Relaxed surfaces of BIr2 (P42/mnm)

Miller indices refer to the conventional cell with roughly a = 5.0 Å, c = 3.0 Å. A slab's termination, or an adsorbate's site, needn't be the most stable one. Unless it was free, the lattice is the bulk crystal's, which may come from another functional.

A (101) slab (10 B and 20 Ir atoms), relaxed in r2SCAN with the first 10 atoms held:
30
Lattice="5.1477 0 0 0 5.8728 0 0 0 25.6373" pbc="T T F"
Ir 1.461 1.441 11.044
Ir 1.113 4.377 11.044
Ir 4.034 2.426 12.116
Ir 3.687 5.362 12.116
B 2.574 1.146 12.819
B 0 4.082 12.819
Ir 1.461 2.802 13.522
Ir 1.113 5.738 13.522
Ir 3.687 0.85 14.593
Ir 4.034 3.787 14.593
B 0.058 0.771 7.635
B 2.516 3.707 7.635
Ir 3.29 1.8 7.721
Ir 4.432 4.737 7.721
Ir 0.724 2.631 8.25
Ir 1.85 5.567 8.25
Ir 4.53 0.616 9.76
Ir 3.191 3.553 9.76
B 5.112 2.746 10.199
B 2.61 5.682 10.199
B 2.538 2.482 15.438
B 0.036 5.418 15.438
Ir 0.617 1.675 15.878
Ir 1.957 4.611 15.878
Ir 3.297 2.597 17.387
Ir 4.424 5.533 17.387
Ir 1.858 0.491 17.916
Ir 0.716 3.427 17.916
B 5.09 1.52 18.002
B 2.632 4.457 18.002
